Relaxed structures from a DFT study of an O vacancy near the interface of Si4O5N2 on Si(001)

They can include metastable forms and reference structures, such as a clean host or a free molecule. Learned potentials proposed many of the starting structures, and made any amorphous part.

A reaction's end (H8N22O53Si154), relaxed in r2SCAN:
237
Lattice="11.5491 0 0 0 11.5491 0 -0.5436 -0.5228 28.8671" pbc="T T T"
O 10.91 7.286 0.164
O 3.302 11.325 0.32
O 0.394 11.352 0.297
Si 10.299 11.417 0.497
Si 2.189 3.555 0.646
Si 9.296 3.839 0.564
O 5.147 6.024 0.589
Si 4.571 7.535 0.65
Si 4.945 11.252 0.62
Si 5.191 3.281 0.823
Si 9.466 7.446 1.003
Si 2.27 7.588 1.01
Si 1.844 11.352 1.117
Si 9.559 1.789 1.81
O 5.552 8.072 1.837
Si 5.468 5.234 2.034
Si 1.789 5.524 2.016
Si 9.551 9.579 1.958
Si 5.483 1.456 2.133
Si 1.835 1.828 2.229
Si 9.377 5.513 2.225
Si 5.533 9.664 2.282
Si 1.817 9.423 2.375
Si 7.581 1.723 3.263
Si 11.351 1.861 3.411
Si 7.387 5.604 3.414
Si 11.402 5.56 3.425
Si 7.615 9.654 3.387
Si 3.645 5.561 3.502
Si 11.338 9.457 3.512
Si 3.694 1.727 3.628
Si 3.687 9.569 3.736
Si 7.494 3.652 4.736
Si 7.496 7.61 4.702
Si 7.581 -0.064 4.817
Si 11.354 7.5 4.811
Si 11.362 11.45 4.782
Si 3.697 3.689 4.915
Si 11.377 3.706 4.859
Si 3.696 7.515 4.871
Si 3.639 11.45 5.049
Si 9.406 7.536 6.135
Si 9.476 -0.102 6.192
Si 1.745 3.688 6.239
Si 5.641 3.678 6.219
Si 9.413 3.705 6.163
Si 1.734 7.538 6.187
Si 5.638 7.56 6.183
Si 5.655 11.432 6.22
Si 1.666 -0.11 6.254
Si 9.419 5.635 7.542
Si 1.708 9.48 7.536
Si 5.616 9.487 7.549
Si 9.444 9.483 7.509
Si 1.724 1.785 7.614
Si 5.625 1.771 7.595
Si 9.454 1.797 7.571
Si 1.745 5.634 7.582
Si 5.646 5.635 7.557
Si 3.679 1.76 8.925
Si 7.537 1.766 8.945
Si 3.697 5.644 8.926
Si 11.354 5.64 8.93
Si 3.65 9.505 8.871
Si 7.537 9.498 8.907
Si 11.357 9.493 8.905
Si 11.364 1.786 8.961
Si 7.534 5.639 8.952
Si -0.175 -0.154 10.316
Si 3.662 -0.162 10.288
Si 7.526 -0.153 10.321
Si -0.174 3.703 10.297
Si 3.687 3.684 10.266
Si 7.523 3.69 10.277
Si -0.174 7.597 10.277
Si 3.66 7.614 10.265
Si 7.534 7.595 10.281
Si 1.772 3.669 11.64
Si 5.603 3.69 11.635
Si 9.437 3.654 11.62
Si 9.463 7.628 11.633
Si 5.59 7.672 11.615
Si 1.765 -0.162 11.691
Si 5.569 -0.154 11.667
Si 9.455 -0.146 11.688
Si 1.743 7.585 11.666
Si 9.476 5.631 12.834
Si 5.541 5.703 12.849
Si 5.575 1.762 13.026
Si 1.764 5.605 12.957
Si 1.751 1.763 13.062
Si 9.442 1.77 13.06
Si 1.789 9.487 13.107
Si 5.626 9.534 13.121
Si 9.453 9.512 13.093
Si 7.518 5.782 14.046
Si -0.212 5.482 14.228
Si 3.699 5.679 14.312
Si -0.182 1.724 14.438
Si 7.49 1.718 14.405
Si 3.682 1.812 14.438
Si -0.167 9.475 14.45
Si 3.719 9.461 14.526
Si 7.567 9.645 14.54
Si 7.319 3.861 15.286
Si -0.124 7.392 15.533
Si 7.528 7.556 15.592
Si 3.616 3.808 15.745
Si 3.758 -0.105 15.812
Si -0.269 3.65 15.785
Si -0.22 -0.163 15.884
Si 3.735 7.479 15.878
Si 7.669 -0.001 16.112
Si 9.062 3.872 16.738
Si 5.624 4.448 16.803
Si 9.486 7.094 16.771
Si 1.684 6.875 16.927
Si 1.771 0.157 17.016
Si 1.701 4.372 17.045
Si 5.781 6.803 16.952
H 1.789 1.656 17.081
Si 5.599 -0.048 17.315
N 9.296 5.434 17.412
Si 9.72 0.096 17.701
O 8.345 2.758 17.806
O 1.368 7.807 18.249
O 5.373 10.104 18.216
H 10.905 2.935 18.342
O 6.064 3.949 18.342
N 5.647 1.341 18.431
N 9.754 7.648 18.409
O 1.959 3.699 18.532
O 6.283 6.979 18.512
O 9.533 10.249 18.534
Si 6.912 2.588 18.609
H 10.815 3.431 18.892
Si 9.691 6.027 18.946
Si 1.834 -0.096 19.345
O 11.132 5.494 19.463
Si 9.396 8.931 19.45
N 3.552 -0.126 19.61
O 3.425 8.643 19.557
Si 4.429 9.923 19.551
Si 1.819 8.343 19.699
Si 4.518 1.308 19.782
Si 10.784 1.238 19.939
N 0.991 1.438 19.892
Si 7.134 7.064 19.891
Si 1.872 3.001 20
N 7.8 8.666 20.026
O 7.391 2.307 20.119
N 8.481 5.924 20.125
N 1.19 9.953 20.06
N 3.43 2.49 20.555
O 1.382 7.075 20.705
O 7.54 -0.304 20.824
Si 0.443 5.694 20.829
O 10.387 8.964 20.792
O 5.405 9.692 20.821
O 10.583 -0.067 20.882
O 10.088 2.407 20.864
H 6.139 6.835 20.939
O 1.276 4.254 20.953
Si 7.009 9.737 21.082
Si 7.018 1.18 21.247
Si -0.1 10.155 21.185
N 5.338 1.16 21.339
Si 9.011 5.632 21.731
N 10.745 5.86 22.036
H 2.871 0.497 22.087
Si 3.841 1.594 22.065
Si 9.234 2.635 22.247
O 8.637 4.133 22.201
O 7.954 1.65 22.478
O 8.088 6.672 22.565
O 7.314 9.259 22.613
O 0.535 10.37 22.672
Si 7.224 7.802 23.322
O 5.635 7.418 23.368
O 10.172 2.421 23.538
O 3.92 2.04 23.634
Si 10.953 6.152 23.724
H 1.214 4.683 23.758
O 10.794 7.736 24.078
Si 1.005 10.885 24.165
H 7.071 4.365 24.345
N 0.857 5.453 24.308
O 3.222 8.089 24.335
O 2.515 -0.08 24.374
O 9.638 5.522 24.461
O 0.058 0.553 24.633
Si 4.702 7.509 24.688
Si 3.575 1.037 24.912
Si 10.484 1.667 24.931
N 7.83 7.741 24.924
N 0.872 9.48 25.127
N 7.103 4.946 25.171
Si 8.379 6.078 25.322
Si 10.9 8.751 25.347
O 4.916 0.278 25.413
O 4.593 6.026 25.377
O 9.784 9.913 25.43
Si 2.192 8.499 25.542
O 9.206 0.922 25.594
N 5.373 8.62 25.819
O 10.993 2.794 25.96
Si 1.344 5.545 25.964
Si 7.055 8.83 26.034
N 7.269 10.553 26.021
O 3.026 1.948 26.131
Si 5.726 5.143 26.168
O 1.803 7.074 26.212
Si 8.897 11.017 26.239
O 2.472 4.466 26.392
Si 5.929 -0.078 26.649
O 10.875 7.915 26.726
O 2.953 9.377 26.654
N 5.092 3.67 26.792
N 8.865 6.152 26.946
Si 3.398 3.284 27.011
N 0 5.253 27.009
Si 4.449 9.103 27.17
O 6.49 1.299 27.299
Si -0.401 3.612 27.34
O 6.288 6.034 27.417
Si 10.455 6.508 27.427
O 7.45 8.381 27.553
O 9.223 11.016 27.832
Si 6.075 2.752 27.926
Si 7.621 6.795 27.949
N 5.094 10.542 27.875
O 0.718 2.826 28.189
O 4.375 7.89 28.219
O 9.883 3.586 28.313
O 7.426 3.449 28.478
H 1.206 7.311 28.523
N 3.185 2.984 28.726

A reaction's end (H8N22O53Si154), relaxed in r2SCAN:
237
Lattice="11.5491 0 0 0 11.5491 0 -0.5436 -0.5228 28.8671" pbc="T T T"
O 10.9 7.348 0.155
O 0.386 11.348 0.325
O 3.294 11.311 0.328
Si 9.289 3.848 0.55
O 5.133 6.027 0.58
Si 4.567 7.543 0.632
Si 4.939 11.255 0.619
Si 10.294 11.366 0.567
Si 2.23 3.594 0.747
Si 5.188 3.286 0.823
Si 9.458 7.46 1.003
Si 2.277 7.59 1.028
Si 1.843 11.353 1.134
Si 9.569 1.785 1.797
O 5.593 8.083 1.778
Si 5.475 5.243 2.024
Si 9.555 9.558 2.019
Si 5.489 1.457 2.125
Si 1.822 5.548 2.079
Si 9.389 5.515 2.213
Si 1.858 1.82 2.261
Si 5.547 9.661 2.269
Si 1.819 9.421 2.389
Si 7.592 1.711 3.249
Si 11.356 1.844 3.407
Si 11.404 5.548 3.433
Si 7.399 5.597 3.402
Si 7.61 9.64 3.408
Si 3.682 5.565 3.529
Si 11.351 9.43 3.541
Si 3.718 1.702 3.643
Si 3.705 9.547 3.729
Si 7.502 3.637 4.717
Si 7.501 7.592 4.705
Si 7.588 -0.071 4.817
Si 11.362 7.475 4.827
Si 11.368 11.434 4.784
Si 3.713 3.671 4.912
Si 11.378 3.684 4.852
Si 3.717 7.508 4.886
Si 3.66 11.422 5.052
Si 9.409 7.511 6.137
Si 5.658 3.649 6.205
Si 1.75 3.658 6.217
Si 9.415 3.68 6.153
Si 1.746 7.509 6.185
Si 5.655 7.538 6.191
Si 1.678 11.412 6.243
Si 5.671 11.406 6.224
Si 9.483 11.425 6.19
Si 5.658 5.597 7.539
Si 9.42 5.604 7.532
Si 1.715 9.452 7.524
Si 9.449 9.458 7.505
Si 5.636 1.749 7.586
Si 1.731 1.759 7.596
Si 9.459 1.774 7.564
Si 1.748 5.595 7.558
Si 5.633 9.462 7.551
Si 3.684 1.73 8.901
Si 7.543 1.736 8.937
Si 11.374 1.754 8.943
Si 3.7 5.589 8.882
Si 7.537 5.599 8.939
Si 11.361 5.599 8.906
Si 3.656 9.468 8.854
Si 7.548 9.464 8.908
Si 11.365 9.456 8.892
Si 3.684 3.65 10.242
Si 3.661 7.545 10.206
Si 7.529 -0.184 10.31
Si -0.167 3.669 10.279
Si 7.526 3.655 10.271
Si 7.535 7.548 10.266
Si -0.164 7.55 10.251
Si -0.165 11.361 10.294
Si 3.663 11.358 10.257
Si 5.561 -0.187 11.637
Si 1.777 3.628 11.622
Si 9.448 3.613 11.603
Si 5.592 3.657 11.61
Si 1.769 7.511 11.618
Si 5.566 7.606 11.566
Si 9.472 7.557 11.602
Si 1.775 -0.199 11.665
Si 9.466 -0.189 11.662
Si 9.498 5.575 12.836
Si 5.543 5.661 12.834
Si 1.747 1.725 13.045
Si 5.548 1.734 12.992
Si 9.454 1.726 13.033
Si 1.771 5.554 12.951
Si 1.834 9.414 13.026
Si 9.455 9.444 13.03
Si 5.566 9.466 13.043
Si 7.525 5.714 14.027
Si -0.192 5.399 14.246
Si 7.474 1.691 14.329
Si 3.708 5.651 14.302
Si -0.115 9.345 14.314
Si -0.181 1.664 14.429
Si 3.667 1.792 14.431
Si 7.499 9.513 14.389
Si 3.706 9.446 14.526
Si 7.358 3.807 15.29
Si -0.098 7.334 15.51
Si 7.533 7.496 15.559
Si 3.639 3.788 15.742
Si -0.177 11.201 15.719
Si 3.687 -0.102 15.838
Si -0.224 3.576 15.835
Si 7.494 -0.159 15.86
Si 3.747 7.453 15.866
Si 9.117 3.862 16.738
Si 9.505 7.084 16.75
Si 5.657 4.403 16.809
Si 5.793 6.762 16.935
Si 1.702 6.882 16.939
Si 1.677 0.178 17.047
H 1.61 1.674 16.979
Si 9.5 -0.249 17.118
Si 1.742 4.368 17.068
Si 5.572 -0.06 17.292
N 9.323 5.435 17.397
H 9.744 1.063 17.717
O 8.382 2.792 17.802
O 1.391 7.864 18.232
O 5.369 10.094 18.193
N 5.741 1.313 18.427
O 6.089 3.917 18.358
N 9.774 7.65 18.389
O 9.415 10.26 18.38
O 2.065 3.709 18.549
O 6.299 6.957 18.488
Si 6.986 2.579 18.616
Si 9.718 6.024 18.937
H 10.372 2.159 19.124
Si 1.878 0.005 19.402
Si 9.36 8.977 19.358
O 11.149 5.461 19.464
Si 4.445 9.957 19.547
N 3.604 -0.067 19.599
O 3.427 8.691 19.573
Si 1.815 8.412 19.692
Si 4.625 1.331 19.794
Si 7.144 7.062 19.871
N 7.793 8.669 19.99
N 1.188 1.551 20.083
O 7.534 2.288 20.108
Si 2.055 3.102 20.056
N 8.499 5.93 20.113
N 1.218 10.033 20.061
Si 11.024 1.613 20.311
O 10.616 0.086 20.64
N 3.619 2.584 20.577
O 1.346 7.15 20.688
O 10.343 9.123 20.694
O 7.632 -0.315 20.83
Si 0.462 5.734 20.822
O 5.432 9.741 20.807
H 6.148 6.834 20.918
O 1.405 4.362 20.961
Si 7.036 9.749 21.064
Si -0.137 10.296 21.088
Si 7.14 1.178 21.246
N 5.458 1.165 21.343
O 10.489 2.518 21.547
Si 9.008 5.659 21.728
N 10.748 5.875 22.029
H 3.01 0.549 22.073
Si 3.979 1.646 22.077
O 8.573 4.185 22.238
O 8.033 1.644 22.506
Si 9.229 2.744 22.544
O 8.097 6.723 22.545
O 7.315 9.279 22.6
O 0.432 10.516 22.606
Si 7.215 7.829 23.313
O 5.625 7.441 23.355
O 3.998 2.086 23.649
Si 10.947 6.193 23.717
H 1.179 4.694 23.777
O 9.817 2.668 24.024
O 10.791 7.782 24.051
Si 0.92 10.987 24.11
O 2.417 0.059 24.333
H 7.059 4.409 24.344
N 0.842 5.483 24.314
O 3.207 8.129 24.297
O -0.087 0.629 24.537
O 9.628 5.582 24.459
Si 4.68 7.537 24.667
Si 3.548 1.092 24.904
N 7.808 7.774 24.92
Si 10.442 1.717 25.148
N 0.843 9.557 25.058
N 7.091 4.983 25.174
Si 8.365 6.119 25.322
Si 10.883 8.8 25.319
O 4.848 0.27 25.422
O 4.577 6.056 25.365
O 9.756 9.95 25.437
Si 2.164 8.566 25.486
N 5.341 8.646 25.805
O 9.261 0.943 25.931
Si 1.332 5.599 25.968
Si 7.02 8.853 26.03
N 7.244 10.578 26.025
O 3.007 2.012 26.121
O -0.352 2.745 26.115
Si 5.711 5.177 26.166
O 1.774 7.142 26.169
Si 8.874 10.982 26.344
O 2.457 4.528 26.433
Si 5.891 -0.064 26.642
O 2.925 9.439 26.605
O 10.872 7.96 26.697
N 5.076 3.707 26.797
N 8.853 6.204 26.944
Si 3.383 3.33 27.026
N -0.004 5.309 27.024
Si 4.405 9.127 27.15
O 6.448 1.32 27.279
Si -0.372 3.677 27.423
O 6.272 6.06 27.42
Si 10.443 6.565 27.419
O 7.404 8.406 27.552
Si 6.053 2.77 27.92
N 5.069 10.55 27.872
O 9.153 10.808 27.93
Si 7.604 6.827 27.951
O 4.298 7.901 28.183
O 9.821 3.648 28.259
O 0.66 2.92 28.382
O 7.399 3.452 28.495
H 1.212 7.284 28.536
N 3.176 3.001 28.738

A reaction's end (H8N22O53Si154), relaxed in r2SCAN:
237
Lattice="11.5491 0 0 0 11.5491 0 -0.5436 -0.5228 28.8671" pbc="T T T"
O 10.912 7.285 0.167
O 3.3 11.325 0.317
O 0.393 11.351 0.291
Si 10.298 11.419 0.488
Si 2.183 3.55 0.642
Si 9.295 3.836 0.567
O 5.141 6.019 0.589
Si 4.568 7.532 0.649
Si 4.942 11.249 0.617
Si 5.186 3.275 0.826
Si 9.467 7.445 1.005
Si 2.268 7.586 1.01
Si 1.842 11.35 1.113
Si 9.557 1.785 1.809
O 5.55 8.068 1.836
Si 5.465 5.231 2.033
Si 1.786 5.521 2.012
Si 9.55 9.581 1.953
Si 5.481 1.45 2.134
Si 1.831 1.824 2.227
Si 9.375 5.512 2.225
Si 5.531 9.661 2.279
Si 1.814 9.422 2.372
Si 7.579 1.719 3.261
Si 11.349 1.857 3.41
Si 7.385 5.602 3.412
Si 11.4 5.558 3.423
Si 7.613 9.653 3.382
Si 3.642 5.558 3.499
Si 11.335 9.457 3.508
Si 3.691 1.723 3.627
Si 3.685 9.568 3.732
Si 7.492 3.65 4.732
Si 7.494 7.61 4.697
Si 7.579 -0.067 4.815
Si 11.352 7.501 4.806
Si 11.36 11.448 4.781
Si 3.695 3.687 4.912
Si 11.376 3.704 4.856
Si 3.694 7.514 4.866
Si 3.637 11.447 5.048
Si 9.403 7.536 6.13
Si 9.474 -0.104 6.19
Si 1.743 3.686 6.235
Si 5.639 3.676 6.215
Si 9.412 3.703 6.159
Si 1.732 7.538 6.181
Si 5.636 7.56 6.178
Si 5.654 11.429 6.219
Si 1.664 -0.112 6.253
Si 9.416 5.635 7.534
Si 1.707 9.477 7.535
Si 5.615 9.485 7.549
Si 9.443 9.481 7.507
Si 1.723 1.784 7.611
Si 5.623 1.77 7.592
Si 9.453 1.797 7.567
Si 1.743 5.634 7.574
Si 5.646 5.635 7.55
Si 3.678 1.76 8.922
Si 7.536 1.766 8.941
Si 3.695 5.645 8.916
Si 7.534 5.64 8.945
Si 11.351 5.642 8.919
Si 3.648 9.501 8.872
Si 7.537 9.496 8.907
Si 11.355 9.491 8.904
Si 11.363 1.787 8.957
Si -0.175 -0.153 10.311
Si 3.659 -0.162 10.285
Si 7.526 -0.152 10.318
Si -0.176 3.709 10.286
Si 3.686 3.689 10.258
Si 7.523 3.693 10.27
Si -0.175 7.594 10.274
Si 3.658 7.607 10.264
Si 7.535 7.592 10.28
Si 1.769 3.679 11.626
Si 5.602 3.697 11.625
Si 9.438 3.659 11.612
Si 9.464 7.622 11.634
Si 5.59 7.666 11.613
Si 1.763 -0.16 11.688
Si 5.568 -0.153 11.661
Si 9.457 -0.144 11.684
Si 1.74 7.578 11.666
Si 9.48 5.626 12.841
Si 5.545 5.701 12.854
Si 1.744 1.778 13.045
Si 5.57 1.77 13.01
Si 9.445 1.778 13.05
Si 1.758 5.6 12.967
Si 1.788 9.483 13.098
Si 5.623 9.532 13.111
Si 9.453 9.51 13.085
Si 7.523 5.774 14.056
Si -0.216 5.465 14.249
Si 3.701 5.683 14.315
Si -0.181 1.737 14.431
Si 7.488 1.723 14.381
Si 3.673 1.839 14.415
Si -0.167 9.468 14.441
Si 3.716 9.463 14.516
Si 7.564 9.642 14.525
Si 7.331 3.852 15.298
Si -0.123 7.388 15.532
Si 7.538 7.558 15.593
Si 3.734 -0.081 15.767
Si -0.263 3.633 15.828
Si 3.621 3.817 15.755
Si -0.201 -0.159 15.852
Si 3.744 7.485 15.878
Si 7.655 0.005 16.076
Si 9.067 3.852 16.763
Si 5.635 4.449 16.819
Si 9.494 7.085 16.781
Si 1.689 6.885 16.924
Si 1.772 0.172 17.003
Si 5.793 6.81 16.957
H 1.785 1.67 17.071
Si 1.7 4.38 17.057
Si 5.552 -0.029 17.264
N 9.281 5.426 17.412
Si 9.76 0.079 17.659
O 8.347 2.747 17.835
O 5.23 10.092 18.103
O 1.373 7.833 18.235
N 5.62 1.339 18.419
O 6.069 3.943 18.36
N 9.78 7.62 18.423
O 1.949 3.716 18.546
O 6.306 7.02 18.511
O 9.706 10.211 18.493
Si 6.904 2.572 18.62
H 7.338 10.518 18.616
Si 9.694 5.996 18.949
H 7.458 11.202 18.86
Si 1.827 -0.085 19.333
Si 9.463 8.926 19.448
O 11.119 5.421 19.465
Si 4.408 9.928 19.515
N 3.538 -0.119 19.62
O 3.42 8.638 19.586
Si 1.81 8.348 19.696
Si 4.51 1.308 19.787
Si 10.775 1.243 19.927
N 0.977 1.457 19.877
Si 7.164 7.103 19.888
Si 1.865 3.01 20.007
N 7.856 8.7 20.03
O 7.384 2.251 20.122
N 8.48 5.934 20.127
N 1.191 9.966 20.055
N 3.422 2.492 20.559
O 1.363 7.068 20.679
O 5.453 9.728 20.731
O 10.072 2.421 20.831
Si 0.435 5.68 20.821
O 10.421 8.961 20.809
O 10.584 -0.06 20.877
H 6.164 6.907 20.938
O 7.586 -0.298 21.033
O 1.285 4.256 20.975
Si 7.033 9.738 21.11
Si -0.085 10.17 21.189
N 5.323 1.16 21.349
Si 7.006 1.191 21.314
Si 9.018 5.644 21.727
N 10.747 5.87 22.034
H 2.843 0.51 22.093
Si 3.824 1.598 22.069
Si 9.244 2.651 22.239
O 8.656 4.147 22.196
O 7.93 1.729 22.523
O 8.086 6.66 22.573
O 7.263 9.213 22.631
O 0.546 10.387 22.675
Si 7.2 7.761 23.336
O 5.617 7.363 23.381
O 10.204 2.408 23.511
O 3.912 2.041 23.639
H 1.245 4.712 23.742
Si 10.953 6.151 23.724
O 10.787 7.734 24.078
Si 1.011 10.885 24.174
N 0.856 5.453 24.311
O 3.215 8.073 24.342
O 2.523 -0.088 24.382
H 7.076 4.338 24.365
O 9.642 5.516 24.467
O 0.068 0.552 24.651
Si 4.691 7.488 24.702
Si 3.577 1.035 24.916
Si 10.485 1.665 24.919
N 7.819 7.722 24.932
N 0.87 9.474 25.126
N 7.101 4.935 25.18
Si 8.38 6.065 25.329
Si 10.897 8.748 25.346
O 4.923 0.281 25.413
O 4.584 6.013 25.404
O 9.78 9.909 25.425
Si 2.187 8.492 25.547
O 9.2 0.917 25.567
N 5.369 8.612 25.818
O 10.975 2.796 25.955
Si 1.343 5.54 25.967
Si 7.051 8.821 26.035
N 7.267 10.545 26.019
O 3.024 1.941 26.137
Si 5.727 5.131 26.181
O 1.8 7.068 26.223
Si 8.894 11.017 26.228
O 2.47 4.459 26.394
Si 5.931 -0.083 26.649
O 10.872 7.912 26.726
O 2.95 9.373 26.655
N 5.091 3.658 26.799
Si 3.396 3.277 27.016
N -0.002 5.249 27.009
N 8.866 6.145 26.953
Si 4.446 9.099 27.17
O 6.494 1.29 27.305
Si -0.407 3.608 27.337
O 6.29 6.025 27.427
Si 10.455 6.505 27.43
O 7.446 8.376 27.555
O 9.226 11.027 27.82
Si 6.074 2.741 27.933
N 5.092 10.538 27.873
Si 7.622 6.791 27.954
O 0.716 2.82 28.181
O 4.373 7.886 28.219
O 9.882 3.581 28.315
O 7.423 3.443 28.483
H 1.204 7.312 28.523
N 3.182 2.978 28.73

A reaction's end (H8N22O53Si154), relaxed in r2SCAN:
237
Lattice="11.5491 0 0 0 11.5491 0 -0.5436 -0.5228 28.8671" pbc="T T T"
O 10.9 7.348 0.154
O 0.386 11.346 0.325
O 3.294 11.31 0.327
Si 9.289 3.847 0.55
O 5.133 6.025 0.579
Si 4.567 7.542 0.631
Si 4.939 11.254 0.619
Si 10.294 11.365 0.566
Si 2.229 3.593 0.747
Si 5.187 3.285 0.823
Si 9.458 7.46 1.002
Si 2.276 7.589 1.027
Si 1.843 11.352 1.134
Si 9.569 1.784 1.797
O 5.593 8.082 1.778
Si 5.474 5.241 2.023
Si 9.555 9.557 2.019
Si 5.488 1.455 2.125
Si 1.822 5.548 2.079
Si 9.389 5.514 2.212
Si 1.858 1.819 2.261
Si 5.546 9.659 2.269
Si 1.818 9.42 2.388
Si 7.592 1.71 3.249
Si 11.356 1.843 3.407
Si 11.404 5.547 3.433
Si 7.399 5.595 3.402
Si 7.609 9.638 3.408
Si 3.681 5.564 3.529
Si 11.35 9.428 3.541
Si 3.717 1.701 3.643
Si 3.704 9.546 3.729
Si 7.502 3.635 4.716
Si 7.501 7.59 4.705
Si 7.587 -0.072 4.817
Si 11.362 7.474 4.827
Si 11.367 11.433 4.783
Si 3.712 3.669 4.912
Si 11.377 3.683 4.852
Si 3.717 7.507 4.886
Si 3.659 11.42 5.052
Si 9.408 7.51 6.137
Si 5.657 3.648 6.204
Si 1.749 3.656 6.216
Si 9.414 3.679 6.152
Si 1.746 7.508 6.184
Si 5.654 7.536 6.191
Si 1.677 11.411 6.243
Si 5.67 11.405 6.223
Si 9.482 11.423 6.19
Si 5.657 5.596 7.539
Si 9.419 5.602 7.532
Si 1.714 9.45 7.524
Si 9.448 9.456 7.505
Si 5.635 1.748 7.586
Si 1.73 1.758 7.595
Si 9.458 1.773 7.563
Si 1.748 5.594 7.557
Si 5.632 9.46 7.551
Si 3.683 1.729 8.901
Si 7.543 1.735 8.937
Si 11.373 1.753 8.943
Si 3.699 5.588 8.882
Si 7.536 5.598 8.939
Si 11.361 5.598 8.906
Si 3.655 9.467 8.854
Si 7.547 9.463 8.908
Si 11.364 9.455 8.892
Si 3.684 3.648 10.241
Si 3.66 7.544 10.205
Si 7.529 -0.185 10.31
Si -0.168 3.668 10.279
Si 7.525 3.654 10.27
Si -0.165 7.549 10.251
Si 7.534 7.547 10.266
Si -0.166 11.36 10.294
Si 3.662 11.357 10.257
Si 5.56 -0.188 11.637
Si 1.776 3.627 11.622
Si 9.447 3.612 11.602
Si 5.591 3.656 11.609
Si 1.768 7.511 11.617
Si 5.565 7.605 11.566
Si 9.471 7.556 11.602
Si 1.774 -0.199 11.665
Si 9.465 -0.19 11.662
Si 9.497 5.574 12.836
Si 5.542 5.66 12.833
Si 1.746 1.724 13.044
Si 5.547 1.733 12.992
Si 9.453 1.726 13.033
Si 1.77 5.553 12.95
Si 1.833 9.413 13.025
Si 9.454 9.443 13.03
Si 5.565 9.465 13.043
Si 7.524 5.714 14.026
Si -0.193 5.398 14.245
Si 7.473 1.691 14.329
Si 3.707 5.65 14.301
Si -0.116 9.344 14.313
Si -0.182 1.663 14.429
Si 3.667 1.791 14.43
Si 7.498 9.513 14.388
Si 3.705 9.445 14.525
Si 7.357 3.806 15.29
Si -0.099 7.333 15.51
Si 7.532 7.496 15.559
Si 3.638 3.788 15.742
Si -0.178 11.201 15.719
Si 3.686 -0.103 15.837
Si -0.226 3.576 15.835
Si 7.494 -0.159 15.86
Si 3.746 7.452 15.865
Si 9.116 3.862 16.737
Si 9.505 7.084 16.749
Si 5.656 4.402 16.809
Si 5.792 6.762 16.935
Si 1.701 6.882 16.938
Si 1.677 0.177 17.047
H 1.61 1.674 16.978
Si 9.5 -0.249 17.118
Si 1.741 4.367 17.067
Si 5.571 -0.06 17.291
N 9.322 5.434 17.397
H 9.744 1.062 17.718
O 8.381 2.792 17.802
O 1.39 7.864 18.231
O 5.368 10.093 18.192
N 5.741 1.313 18.427
O 6.089 3.917 18.357
N 9.774 7.649 18.388
O 9.414 10.259 18.38
O 2.064 3.709 18.549
O 6.299 6.957 18.488
Si 6.985 2.579 18.615
Si 9.717 6.023 18.936
H 10.372 2.16 19.125
Si 1.878 0.005 19.401
Si 9.36 8.976 19.357
O 11.149 5.46 19.463
Si 4.445 9.957 19.547
N 3.604 -0.067 19.599
O 3.426 8.691 19.573
Si 1.815 8.412 19.692
Si 4.624 1.331 19.794
Si 7.144 7.062 19.87
N 7.792 8.668 19.99
N 1.187 1.551 20.083
O 7.533 2.288 20.108
Si 2.054 3.102 20.055
N 8.498 5.93 20.112
N 1.218 10.032 20.06
Si 11.024 1.613 20.311
O 10.615 0.086 20.638
N 3.619 2.584 20.577
O 1.345 7.15 20.687
O 10.342 9.123 20.694
O 7.631 -0.315 20.829
Si 0.462 5.733 20.821
O 5.431 9.741 20.806
H 6.147 6.833 20.917
O 1.404 4.362 20.961
Si 7.036 9.749 21.064
Si -0.138 10.295 21.087
Si 7.14 1.177 21.245
N 5.458 1.165 21.343
O 10.489 2.516 21.549
Si 9.007 5.659 21.727
N 10.747 5.875 22.028
H 3.01 0.549 22.073
Si 3.979 1.646 22.076
O 8.573 4.184 22.238
O 8.033 1.644 22.506
Si 9.229 2.743 22.545
O 8.096 6.722 22.545
O 7.315 9.278 22.6
O 0.431 10.516 22.605
Si 7.214 7.828 23.313
O 5.625 7.441 23.355
O 3.998 2.085 23.649
Si 10.947 6.192 23.716
H 1.178 4.692 23.778
O 9.817 2.669 24.025
O 10.79 7.781 24.051
Si 0.919 10.987 24.109
O 2.417 0.059 24.333
H 7.057 4.409 24.343
N 0.842 5.483 24.314
O 3.206 8.128 24.297
O -0.088 0.629 24.537
O 9.628 5.582 24.459
Si 4.68 7.536 24.667
Si 3.547 1.092 24.904
N 7.807 7.774 24.92
Si 10.442 1.716 25.148
N 0.843 9.556 25.058
N 7.091 4.982 25.174
Si 8.364 6.119 25.322
Si 10.883 8.8 25.318
O 4.848 0.269 25.421
O 4.577 6.055 25.365
O 9.756 9.95 25.437
Si 2.164 8.566 25.486
N 5.341 8.645 25.804
O 9.26 0.942 25.93
Si 1.331 5.598 25.968
Si 7.019 8.853 26.03
N 7.244 10.578 26.024
O 3.006 2.012 26.121
O -0.352 2.744 26.116
Si 5.71 5.177 26.166
O 1.773 7.142 26.169
Si 8.874 10.982 26.344
O 2.457 4.527 26.433
Si 5.891 -0.065 26.642
O 2.924 9.438 26.605
O 10.872 7.959 26.697
N 5.075 3.706 26.797
N 8.853 6.204 26.944
Si 3.382 3.329 27.026
N -0.004 5.308 27.024
Si 4.405 9.126 27.149
O 6.448 1.319 27.278
Si -0.373 3.676 27.422
O 6.272 6.059 27.42
Si 10.443 6.565 27.418
O 7.404 8.405 27.551
Si 6.052 2.769 27.92
N 5.069 10.549 27.871
O 9.152 10.808 27.93
Si 7.603 6.826 27.95
O 4.299 7.9 28.182
O 9.818 3.648 28.257
O 0.658 2.92 28.384
O 7.397 3.451 28.497
H 1.21 7.282 28.535
N 3.175 3 28.738
